Relaxed structures: R-3m Sb(01-15) on Fm-3m SrS(100)

4 cells of Sb(01-15) on 7 of SrS(100), with [3-411] along [01-3]; the film is strained by +3.2% and −2.6% in the plane and +0.1% along its normal. The learned potential PET-MAD placed the film on the substrate, for up to three pairs of terminations. DFT then relaxed up to 6 Å on each side of the interface, with the rest of the substrate held and the rest of the film rigid, and the same atoms of each slab alone.

The interface (S42Sb48Sr42), relaxed in r2SCAN+rVV10:
132
Lattice="4.2603 8.5205 0 -12.7808 4.2603 0 0 0 43.2" pbc="T T F"
Sr -6.387 2.133 7.526
Sr -2.126 2.133 7.526
S -12.777 4.264 7.48
S -8.517 4.264 7.48
S -4.257 4.264 7.48
S 0.004 4.264 7.48
Sr -10.647 6.393 7.526
Sr -6.387 6.393 7.526
Sr -2.126 6.393 7.526
Sr 2.134 6.393 7.526
S -8.517 8.524 7.48
S -4.257 8.524 7.48
S 0.004 8.524 7.48
Sr -6.387 10.653 7.526
S -6.387 2.134 10.483
S -2.127 2.134 10.483
Sr -12.776 4.264 10.468
Sr -8.516 4.264 10.468
Sr -4.255 4.264 10.468
Sr 0.005 4.264 10.468
S -10.648 6.395 10.483
S -6.387 6.395 10.483
S -2.127 6.395 10.483
S 2.133 6.395 10.483
Sr -8.516 8.524 10.468
Sr -4.255 8.525 10.468
Sr 0.005 8.524 10.468
S -6.387 10.655 10.483
S 0 0 13.49
Sr -6.39 2.13 13.49
Sr -2.13 2.13 13.49
S -8.521 4.26 13.49
S -4.26 4.26 13.49
S 0 4.26 13.49
Sr -10.651 6.39 13.49
Sr -6.39 6.39 13.49
Sr -2.13 6.39 13.49
Sr 2.13 6.39 13.49
S -8.521 8.521 13.49
S -4.26 8.521 13.49
S 0 8.521 13.49
Sr -6.39 10.651 13.49
Sr 0 0 16.502
S -6.39 2.13 16.502
S -2.13 2.13 16.502
Sr -8.521 4.26 16.502
Sr -4.26 4.26 16.502
Sr 0 4.26 16.502
S -10.651 6.39 16.502
S -6.39 6.39 16.502
S -2.13 6.39 16.502
S 2.13 6.39 16.502
Sr -8.521 8.521 16.502
Sr -4.26 8.521 16.502
Sr 0 8.521 16.502
S -6.39 10.651 16.502
Sr -2.129 2.118 19.516
S -12.777 4.261 19.514
S -8.515 4.261 19.502
S -4.257 4.261 19.481
S -0.001 4.259 19.493
Sr -10.646 6.387 19.522
Sr -6.388 6.397 19.528
Sr -2.125 6.398 19.523
Sr 2.133 6.393 19.517
S -8.523 8.517 19.522
S -4.262 8.515 19.531
S 0 8.518 19.522
Sr -6.393 10.646 19.518
Sr -2.134 10.64 19.519
Sr -4.239 4.237 22.411
Sr 0.009 4.22 22.442
Sr 0.006 0.015 22.498
S -2.125 2.118 22.512
Sr -8.503 4.265 22.457
S -10.634 6.382 22.529
S -6.372 6.386 22.55
S -2.126 6.396 22.535
S 2.109 6.402 22.497
Sr -8.523 8.509 22.517
Sr -4.263 8.531 22.533
Sr -0.001 8.537 22.522
S -6.416 10.648 22.484
S -2.137 10.64 22.498
Sb -9.097 10.351 25.617
Sb -4.889 4.096 25.716
Sb -0.638 5.134 25.676
Sb -4.829 11.443 25.654
Sb 1.138 7.377 26.148
Sb -11.655 4.158 26.184
Sb -3.18 6.386 26.247
Sb -7.449 5.295 26.283
Sb -1.812 1.734 27.368
Sb -10.36 7.054 27.375
Sb -6.098 8.133 27.405
Sb -1.81 9.206 27.395
Sb -4.368 2.867 28.226
Sb -0.143 3.929 28.215
Sb -8.674 9.242 28.23
Sb -4.376 10.313 28.241
Sb 1.256 6.733 28.996
Sb -7.28 12.03 29.034
Sb -7.283 4.577 29.096
Sb -3.009 5.668 29.062
Sb -9.867 5.73 29.865
Sb -5.59 6.806 29.883
Sb -1.304 7.877 29.866
Sb 2.939 8.932 29.852
Sb -4.001 1.943 31.362
Sb 0.259 3.008 31.362
Sb -8.262 8.334 31.362
Sb -4.002 9.399 31.362
Sb -6.583 3.119 32.133
Sb -2.323 4.184 32.133
Sb 1.937 5.249 32.133
Sb -6.583 10.574 32.133
Sb -9.472 4.829 33.163
Sb -5.212 5.894 33.163
Sb -0.951 6.959 33.163
Sb 3.309 8.024 33.163
Sb 0.727 1.731 33.899
Sb -7.794 7.056 33.899
Sb -3.534 8.121 33.899
Sb 0.727 9.186 33.899
Sb -6.425 2.458 35.003
Sb -2.165 3.523 35.003
Sb 2.095 4.588 35.003
Sb -6.425 9.914 35.003
Sb -8.982 3.633 35.716
Sb -4.722 4.698 35.716
Sb -0.462 5.763 35.716
Sb -8.982 11.088 35.716

The strained slab of R-3m Sb(01-15) alone (Sb48), relaxed in r2SCAN+rVV10:
48
Lattice="4.2603 8.5205 0 -12.7808 4.2603 0 0 0 24" pbc="T T F"
Sb -4.833 4.077 6.947
Sb -0.574 5.14 6.946
Sb -9.095 10.466 6.947
Sb -4.835 11.533 6.948
Sb -11.653 4.188 7.663
Sb -7.391 5.254 7.664
Sb -3.13 6.319 7.663
Sb 1.128 7.384 7.663
Sb -1.802 1.749 8.706
Sb -10.322 7.074 8.706
Sb -6.061 8.139 8.706
Sb -1.802 9.204 8.706
Sb -4.375 2.879 9.504
Sb -0.115 3.945 9.504
Sb -8.636 9.269 9.504
Sb -4.375 10.335 9.504
Sb -7.25 4.572 10.483
Sb -2.99 5.637 10.483
Sb 1.271 6.702 10.483
Sb -7.251 12.027 10.483
Sb -1.314 0.444 11.204
Sb -9.835 5.769 11.204
Sb -5.574 6.834 11.205
Sb -1.314 7.899 11.204
Sb -3.972 1.99 12.701
Sb 0.288 3.056 12.701
Sb -8.233 8.381 12.701
Sb -3.972 9.446 12.701
Sb -6.554 3.166 13.472
Sb -2.294 4.231 13.472
Sb 1.966 5.296 13.472
Sb -6.554 10.621 13.472
Sb -9.443 4.876 14.502
Sb -5.183 5.941 14.502
Sb -0.922 7.006 14.502
Sb 3.338 8.071 14.502
Sb 0.756 1.778 15.238
Sb -7.765 7.103 15.238
Sb -3.505 8.168 15.238
Sb 0.756 9.233 15.238
Sb -6.396 2.506 16.341
Sb -2.136 3.571 16.341
Sb 2.124 4.636 16.341
Sb -6.396 9.961 16.341
Sb -8.953 3.68 17.055
Sb -4.693 4.745 17.055
Sb -0.432 5.81 17.055
Sb -8.953 11.135 17.055
